Relaxed structures: P63/mcm Hf5Si3(0001) on P63/mmc CuS(0001)

1 cell of Hf5Si3(0001) on 4 of CuS(0001), with [2-1-10] along [11-20]; the film is strained by −4.3% and −4.3% in the plane and +2.4% along its normal. The learned potential PET-MAD placed the film on the substrate, for up to three pairs of terminations. DFT then relaxed up to 6 Å on each side of the interface, with the rest of the substrate held and the rest of the film rigid, and the same atoms of each slab alone.

The interface (24 Cu, 25 Hf, 24 S and 15 Si atoms), relaxed in r2SCAN+rVV10:
88
Lattice="7.5099 0 0 -3.755 6.5038 0 0 0 43.2" pbc="T T F"
S 1.871 1.079 7.618
S 5.627 1.079 7.618
Cu -0.006 2.163 7.604
Cu 3.749 2.163 7.604
S -0.006 4.331 7.618
S 3.749 4.331 7.618
Cu -1.883 5.415 7.604
Cu 1.872 5.415 7.604
Cu 1.881 1.081 9.894
Cu 5.636 1.081 9.894
Cu 0.003 4.333 9.894
Cu 3.758 4.333 9.894
S -1.876 3.248 10.635
S 1.879 3.248 10.635
S -3.753 6.5 10.635
S 0.002 6.5 10.635
S 0 0 12.732
S 3.755 0 12.732
S -1.878 3.252 12.732
S 1.877 3.252 12.732
Cu 0 2.168 13.427
Cu 3.755 2.168 13.427
Cu -1.877 5.42 13.427
Cu 1.878 5.42 13.427
Cu 1.878 1.084 15.75
Cu 5.632 1.084 15.75
S 0 2.168 15.75
S 3.755 2.168 15.75
Cu 0 4.336 15.75
Cu 3.755 4.336 15.75
S -1.877 5.42 15.75
S 1.878 5.42 15.75
Cu -0.101 2.187 18.044
Cu -1.798 5.476 18.042
Cu 1.801 5.599 18.061
Cu 3.628 2.16 18.158
S 1.727 3.375 18.78
S 3.704 0.056 18.936
S 0.078 0.117 19.023
S 5.613 3.28 19.015
Cu 3.717 4.424 18.986
Cu 5.608 1.103 19.72
Cu 1.5 3.933 20.866
Cu -0.347 5.595 20.856
S 6.12 1.067 21.982
S 2.467 2.278 22.041
S -2.168 4.997 22.005
S 0.885 5.004 22.764
Hf 0.85 0.643 22.868
Hf 4.69 2.811 22.89
Hf 5.574 0.08 24.472
Hf 1.819 3.358 24.477
Hf -0.978 4.972 24.486
Si 3.169 1.021 24.629
Si -0.585 2.417 24.649
Si 3.831 4.968 24.657
Hf 0.894 0.637 25.839
Hf 4.641 2.798 25.842
Hf 3.712 0.082 27.303
Si 6.127 1.036 27.262
Si 2.371 2.405 27.269
Hf -0.042 3.36 27.29
Si -2.077 4.973 27.259
Hf 2.753 4.972 27.305
Hf 0.89 0.637 28.677
Hf 4.644 2.806 28.676
Hf 5.581 0.088 30.073
Si 3.166 1.034 30.075
Si -0.594 2.409 30.074
Hf 1.823 3.352 30.075
Hf -0.981 4.974 30.073
Si 3.849 4.971 30.073
Hf 0.889 0.636 31.482
Hf 4.643 2.806 31.483
Hf 3.705 0.094 32.832
Hf -0.05 3.346 32.835
Hf 2.76 4.973 32.839
Si 6.123 1.032 32.89
Si 2.369 2.409 32.888
Si -2.072 4.973 32.889
Hf 0.89 0.637 34.372
Hf 4.642 2.805 34.373
Hf 5.557 0.047 35.53
Hf 1.801 3.398 35.532
Hf -0.924 4.974 35.522
Si 3.165 1.036 35.612
Si -0.591 2.41 35.605
Si 3.855 4.974 35.606

The strained slab of P63/mcm Hf5Si3(0001) alone (25 Hf and 15 Si atoms), relaxed in r2SCAN+rVV10:
40
Lattice="7.5099 0 0 -3.755 6.5038 0 0 0 25.92" pbc="T T F"
Hf 0.862 0.731 6.64
Hf 4.606 2.849 6.639
Si 3.865 5.044 7.916
Si 3.109 1.138 7.981
Si -0.647 2.445 7.962
Hf 5.527 0.123 8.306
Hf 1.775 3.455 8.3
Hf -0.975 5.044 8.315
Hf 0.85 0.699 9.479
Hf 4.61 2.886 9.479
Si 6.085 1.101 10.914
Si 2.331 2.485 10.907
Si -2.102 5.046 10.922
Hf 3.671 0.165 10.986
Hf -0.082 3.426 10.983
Hf 2.721 5.045 10.99
Hf 0.853 0.711 12.327
Hf 4.607 2.88 12.326
Hf 5.544 0.163 13.723
Si 3.129 1.109 13.725
Si -0.631 2.484 13.725
Hf 1.786 3.426 13.725
Hf -1.018 5.048 13.723
Si 3.812 5.045 13.723
Hf 0.852 0.711 15.132
Hf 4.606 2.88 15.134
Hf 3.668 0.168 16.483
Si 6.086 1.106 16.54
Si 2.332 2.483 16.538
Hf -0.087 3.42 16.485
Si -2.109 5.047 16.539
Hf 2.723 5.047 16.489
Hf 0.853 0.712 18.022
Hf 4.605 2.879 18.023
Hf 5.52 0.122 19.18
Hf 1.764 3.473 19.183
Hf -0.961 5.049 19.172
Si 3.128 1.11 19.262
Si -0.628 2.485 19.255
Si 3.818 5.048 19.256

The interface (24 Cu, 25 Hf, 24 S and 15 Si atoms), relaxed in r2SCAN+rVV10:
88
Lattice="7.5099 0 0 -3.755 6.5038 0 0 0 43.2" pbc="T T F"
S 1.871 1.079 7.197
S 5.627 1.079 7.197
Cu -0.006 2.163 7.183
Cu 3.749 2.163 7.183
S -0.006 4.331 7.197
S 3.749 4.331 7.197
Cu -1.883 5.415 7.183
Cu 1.872 5.415 7.183
Cu 1.881 1.081 9.473
Cu 5.636 1.081 9.473
Cu 0.003 4.333 9.473
Cu 3.758 4.333 9.473
S -1.876 3.248 10.213
S 1.879 3.248 10.213
S -3.753 6.5 10.213
S 0.002 6.5 10.213
S 0 0 12.311
S 3.755 0 12.311
S -1.878 3.252 12.311
S 1.877 3.252 12.311
Cu 0 2.168 13.006
Cu 3.755 2.168 13.006
Cu -1.877 5.42 13.006
Cu 1.878 5.42 13.006
Cu 1.878 1.084 15.329
Cu 5.632 1.084 15.329
S 0 2.168 15.329
S 3.755 2.168 15.329
Cu 0 4.336 15.329
Cu 3.755 4.336 15.329
S -1.877 5.42 15.329
S 1.878 5.42 15.329
Cu -0.032 1.752 17.542
Cu 3.772 1.937 17.722
Cu -1.952 5.253 17.687
Cu 1.8 5.444 17.827
S 1.833 3.194 18.151
S -1.756 3.073 18.395
S -0.156 6.343 18.406
S 3.717 6.357 18.723
Cu 3.737 4.064 18.956
Cu 0.16 3.015 19.715
Cu -0.638 6.435 20.599
S 5.198 0.709 21.127
S 1.586 1.686 21.06
S 4.246 4.151 21.178
Hf 3.682 6.478 21.561
S -0.101 4.319 21.658
Cu 3.646 2.152 22.213
Hf 0.882 6.006 23.303
Hf 0.914 2.687 23.401
Hf -1.956 4.302 23.352
Si 2.856 4.354 23.637
Si 2.231 0.341 23.698
Si 6.016 1.792 23.704
Hf 3.701 6.48 24.814
Hf 3.699 2.182 24.859
Si 1.426 1.755 26.248
Si 5.193 0.405 26.253
Hf 1.796 4.333 26.337
Si 4.488 4.332 26.301
Hf -0.976 5.932 26.332
Hf -0.977 2.729 26.361
Hf 7.456 0.002 27.696
Hf 3.693 2.153 27.698
Si 2.219 0.39 29.115
Si 5.969 1.764 29.114
Hf 0.876 2.707 29.115
Hf -1.929 4.329 29.113
Si 2.901 4.326 29.113
Hf 0.878 5.947 29.113
Hf 3.701 2.158 30.526
Hf 3.692 6.5 30.513
Hf 1.8 4.343 31.844
Si 1.432 1.775 31.92
Hf -0.994 2.703 31.881
Si 4.492 4.314 31.913
Hf -0.992 5.946 31.866
Si 5.169 0.415 31.971
Hf 3.734 6.465 33.322
Hf 3.64 2.216 33.469
Hf 0.85 2.798 34.53
Hf 0.862 5.919 34.536
Hf -1.865 4.367 34.553
Si 5.96 1.742 34.66
Si 2.191 0.473 34.938
Si 2.981 4.359 35.008
Hf 7.406 0.117 36.135

The strained slab of P63/mcm Hf5Si3(0001) alone (25 Hf and 15 Si atoms), relaxed in r2SCAN+rVV10:
40
Lattice="7.5099 0 0 -3.755 6.5038 0 0 0 28" pbc="T T F"
Hf -0.015 0.076 6.972
Si 2.979 4.333 8.02
Si 2.229 0.433 8.265
Si 5.983 1.737 8.329
Hf 0.885 2.749 8.573
Hf -1.849 4.353 8.596
Hf 0.901 5.923 8.562
Hf 3.683 2.248 9.587
Hf 3.713 6.425 9.784
Si 5.167 0.403 11.12
Si 1.445 1.766 11.133
Hf -0.985 2.68 11.243
Si 4.508 4.299 11.206
Hf -0.995 5.949 11.246
Hf 1.805 4.335 11.26
Hf 3.697 2.141 12.573
Hf 3.701 6.498 12.587
Si 2.218 0.381 14.001
Si 5.969 1.756 14
Hf 0.875 2.699 14
Hf -1.929 4.321 13.999
Si 2.901 4.318 13.999
Hf 0.878 5.939 13.998
Hf 3.7 2.15 15.412
Hf 3.691 6.492 15.399
Hf 1.8 4.335 16.729
Si 1.432 1.766 16.806
Hf -0.994 2.695 16.767
Si 4.492 4.306 16.799
Hf -0.992 5.938 16.752
Si 5.169 0.407 16.856
Hf 3.734 6.456 18.207
Hf 3.64 2.208 18.355
Hf 0.85 2.79 19.416
Hf -1.866 4.359 19.438
Hf 0.862 5.911 19.422
Si 5.96 1.733 19.546
Si 2.191 0.464 19.823
Si 2.981 4.351 19.894
Hf 7.406 0.109 21.021

The interface (24 Cu, 25 Hf, 24 S and 15 Si atoms), relaxed in r2SCAN+rVV10:
88
Lattice="7.5099 0 0 -3.755 6.5038 0 0 0 40.96" pbc="T T F"
Cu -0.025 2.156 6.649
Cu 3.73 2.156 6.649
Cu -1.903 5.407 6.649
Cu 1.852 5.407 6.649
S 1.853 3.238 6.848
S 5.609 3.238 6.848
S -0.024 6.49 6.848
S 3.731 6.49 6.848
S 3.732 0.001 9.034
S 7.487 0.001 9.034
S 1.854 3.253 9.034
S 5.609 3.253 9.034
Cu 1.853 1.084 9.722
Cu 5.608 1.084 9.722
Cu -0.024 4.336 9.722
Cu 3.731 4.336 9.722
S 1.878 1.084 12.029
S 5.632 1.084 12.029
Cu 0 2.168 12.029
Cu 3.755 2.168 12.029
S 0 4.336 12.029
S 3.755 4.336 12.029
Cu -1.877 5.42 12.029
Cu 1.878 5.42 12.029
Cu 1.878 1.084 14.353
Cu 5.632 1.084 14.353
Cu 0 4.336 14.353
Cu 3.755 4.336 14.353
S 0 0 15.048
S 3.755 0 15.048
S -1.878 3.252 15.048
S 1.877 3.252 15.048
Cu -1.105 5.82 17.01
S 0.359 0.044 17.096
S 2.055 3.432 17.164
S -1.592 3.503 17.155
Cu 0.189 2.23 17.692
Cu 3.985 2.502 17.74
Cu 2.341 5.505 18.098
S 4.267 0.371 18.279
Cu -0.442 5.323 19.405
S 0.995 1.554 19.747
Cu 3.104 1.18 20.155
S 2.812 5.042 20.518
S -1.193 3.838 20.701
Cu -0.591 1.221 21.205
Cu 4.031 3.27 21.151
S 4.79 1.169 21.567
Hf 1.227 3.322 21.583
Hf -2.455 5.872 21.603
Si 0.464 1.327 23.311
Hf -1.612 2.934 23.33
Hf 2.153 6.194 23.304
Hf 3.105 1.331 23.447
Si 3.494 3.908 23.42
Si -0.261 5.253 23.365
Hf 1.198 3.486 24.617
Hf -2.533 5.681 24.616
Hf -0.679 1.326 25.993
Si -1.065 3.894 26.049
Si 2.693 5.261 26.03
Si 2.004 1.33 26.081
Hf 4.034 2.942 26.091
Hf 0.28 6.215 26.085
Hf 1.201 3.495 27.46
Hf -2.554 5.664 27.459
Si 0.405 1.326 28.856
Hf 3.085 1.329 28.856
Hf -1.618 2.947 28.855
Si 3.477 3.893 28.858
Si -0.282 5.268 28.857
Hf 2.135 6.211 28.858
Hf 1.2 3.495 30.265
Hf -2.556 5.664 30.266
Hf -0.684 1.327 31.622
Hf 4.016 2.952 31.615
Hf 0.262 6.204 31.617
Si 1.994 1.327 31.671
Si -1.075 3.89 31.672
Si 2.681 5.268 31.671
Hf 1.202 3.496 33.155
Hf -2.557 5.663 33.156
Hf 3.142 1.329 34.305
Hf -1.641 2.906 34.312
Hf 2.112 6.257 34.315
Si 0.411 1.329 34.389
Si 3.476 3.894 34.394
Si -0.28 5.269 34.388
